Relaxed point defects in GaAl31Sb38 (R3)

Each is one defect in a periodic cell, named by the atoms that it adds and removes. Nearby atoms may have rearranged, and its site needn't be the most stable one. Unless it was free, the lattice is the bulk crystal's, which may come from another functional.

Ga in place of one Sb atom (Al62Ga3Sb75, charge -2), relaxed in r2SCAN+rVV10:
140
Lattice="-7.5427 -13.0643 0 -15.0854 0 0 0 -8.7095 -21.1567" pbc="T T T"
Al -18.969 -19.583 -21.15
Al -15.085 -17.411 -21.144
Sb -18.938 -19.73 -18.487
Sb -11.342 -19.556 -18.533
Sb -15.109 -17.428 -18.486
Sb -7.493 -17.379 -18.542
Sb -18.861 -15.258 -18.499
Sb -11.345 -15.232 -18.505
Sb -15.051 -13.107 -18.535
Sb -7.556 -13.07 -18.516
Sb -3.823 -10.898 -18.544
Sb -11.376 -10.787 -18.494
Sb -7.552 -8.697 -18.492
Sb -16.067 -10.486 -17.855
Sb -8.525 -19.984 -17.849
Ga -13.197 -8.743 -17.836
Al -8.863 -10.875 -17.66
Al -16.43 -19.603 -17.607
Al -20.05 -17.49 -17.62
Al -12.597 -17.394 -17.578
Al -16.357 -15.242 -17.574
Al -8.834 -15.244 -17.629
Al -5.04 -13.082 -17.634
Al -12.528 -12.999 -17.619
Al -5.029 -8.689 -17.62
Sb -12.537 -8.71 -15.12
Sb -8.794 -15.221 -14.973
Sb -5.028 -13.064 -14.977
Sb -16.294 -10.895 -15.006
Sb -8.801 -10.869 -14.991
Sb -5.051 -8.666 -14.952
Sb -1.219 -6.523 -15.003
Sb -20.066 -17.432 -14.949
Sb -12.613 -17.416 -14.922
Sb -16.311 -15.287 -14.916
Sb -12.594 -13.087 -14.948
Sb -8.789 -6.508 -14.938
Al -2.514 -8.714 -14.158
Al -10.081 -17.394 -14.137
Al -6.272 -15.261 -14.112
Al -17.585 -13.096 -14.137
Al -10.07 -13.034 -14.112
Al -6.288 -10.875 -14.118
Al -13.752 -10.827 -14.116
Al -10.081 -8.684 -14.111
Al -13.762 -6.584 -14.127
Al -17.587 -17.432 -13.91
Al -13.821 -15.235 -13.905
Al -6.311 -6.514 -13.915
Sb -10.077 -17.428 -11.465
Sb -17.562 -13.088 -11.465
Sb -6.279 -10.879 -11.453
Sb -2.493 -8.706 -11.482
Sb -13.835 -6.538 -11.458
Sb -6.279 -15.237 -11.448
Sb -10.054 -13.061 -11.447
Sb -13.835 -10.884 -11.449
Sb -10.039 -8.683 -11.441
Sb -17.273 -17.429 -11.265
Sb -13.979 -15.53 -11.266
Sb -6.448 -6.248 -11.265
Al -18.799 -15.357 -10.698
Al -11.429 -15.223 -10.694
Al -14.992 -13.164 -10.684
Al -7.472 -8.607 -10.679
Al -3.893 -6.55 -10.7
Al -11.274 -6.419 -10.687
Al -7.56 -17.418 -10.613
Al -7.539 -13.055 -10.593
Al -18.833 -10.904 -10.629
Al -11.304 -10.86 -10.607
Ga -15.079 -8.706 -10.613
Sb -18.925 -15.192 -7.997
Sb -11.233 -15.194 -7.991
Sb -15.069 -12.993 -7.985
Sb -18.876 -10.857 -7.952
Sb -7.539 -8.802 -7.981
Sb -15.083 -8.714 -7.956
Sb -11.391 -6.556 -7.987
Sb -3.699 -6.582 -7.997
Sb -7.533 -13.07 -7.925
Sb -11.315 -10.915 -7.934
Sb -15.056 -4.344 -7.938
Sb -16.176 -15.536 -7.257
Sb -8.636 -6.249 -7.251
Sb -5.349 -4.346 -7.258
Al -8.753 -15.248 -6.972
Al -12.571 -13.082 -7.001
Al -20.119 -13.01 -6.979
Al -16.381 -10.858 -7.027
Al -8.824 -10.926 -6.974
Al -12.578 -8.753 -7.025
Al -5.043 -8.685 -7.01
Al -16.295 -6.517 -7.027
Al -12.549 -4.333 -7.01
Sb -16.345 -10.877 -4.381
Sb -12.577 -8.721 -4.378
Sb -5.034 -8.749 -4.36
Sb -8.809 -6.565 -4.402
Sb -16.326 -6.538 -4.379
Sb -4.994 -4.351 -4.406
Sb -12.588 -4.316 -4.359
Sb -8.816 -2.153 -4.409
Sb -20.157 -13.058 -4.336
Sb -12.519 -13.062 -4.349
Sb -8.771 -10.937 -4.328
Sb -1.225 -2.139 -4.327
Al -17.646 -13.025 -3.492
Al -13.834 -10.901 -3.489
Al -10.063 -8.773 -3.501
Al -17.603 -8.698 -3.483
Al -13.808 -6.525 -3.496
Al -6.267 -6.544 -3.533
Al -10.066 -4.36 -3.527
Al -2.455 -4.335 -3.498
Al -6.285 -2.159 -3.532
Al -10.038 -13.068 -3.29
Al -6.285 -10.888 -3.303
Al -13.825 -2.162 -3.301
Sb -6.292 -6.524 -0.868
Sb -10.045 -4.345 -0.869
Sb -6.304 -2.19 -0.872
Sb -17.642 -13.079 -0.843
Sb -13.823 -10.89 -0.84
Sb -17.604 -8.726 -0.839
Sb -10.022 -8.741 -0.848
Sb -13.822 -6.522 -0.846
Sb -2.505 -4.324 -0.844
Sb -9.743 -13.078 -0.661
Sb -6.416 -11.171 -0.688
Sb -13.969 -1.894 -0.681
Al -11.265 -11.004 -0.061
Al -7.444 -8.822 -0.082
Al -15.006 -4.238 -0.072
Al -3.749 -2.061 -0.066
Al -11.288 -6.551 -0.015
Al -18.84 -6.517 -0.01
Ga -7.548 -4.358 -0.005
Al -11.431 -2.204 -0.001
Al -7.582 0 -0.001
